Trigonal Y3IrO from first principles

This crystal was derived from Sc3IrO (C2/c; itself a constructed crystal) by replacing Sc by Y.

Structure relaxed by r2SCAN in the program VASP. Relaxed separately: PBEsol (VASP) and the machine-learned potential SevenNet-0.

Computing times, on virtual CPUs of a shared Intel Xeon server
Method | k-points | One run
r2SCAN (VASP) | 6×6×6 | 9.1 min on 2 CPUs
PBEsol (VASP) | 6×6×6 | 4.6 min on 1 CPU
OFR2 (VASP) | 6×6×6 | 6.7 min on 2 CPUs
SevenNet-0 | n/a | under 1 s on 1 CPU
One run is the wall time to compute the 10-atom cell from scratch, at fixed geometry with those k-points, plus any analysis of its bands, orbitals and charges, which differs between methods.

A machine-learned potential finds that this structure, once disturbed, distorts and gains at least 69 meV per atom. The density of states is a broadened average over interpolated bands, and can be 20% or more from the value at the Fermi level itself.

Property | r2SCAN | PBEsol | SevenNet-0
Formation energy (eV/atom) | −1.726 | −1.591 | −1.467
Volume per atom (Å³) | 20.16 | 19.52 | 20.49
Density of states at E_F (states/eV per atom) | 0.80 | 0.81 | n/a

It has no band gap in r2SCAN, and the states at the Fermi level are mainly Y d and Y p.

At 0 K, SevenNet-0 finds it unstable, with imaginary vibration at the zone centre (down to 39i cm⁻¹).

The crystal is trigonal, R-3c (No. 167, hexagonal axes), with a = 6.603 Å, c = 16.018 Å. Its sites are O 6b (0, 0, 0); Y 18e (0, 0.4090, 1/4); Ir 6a (0, 0, 1/4).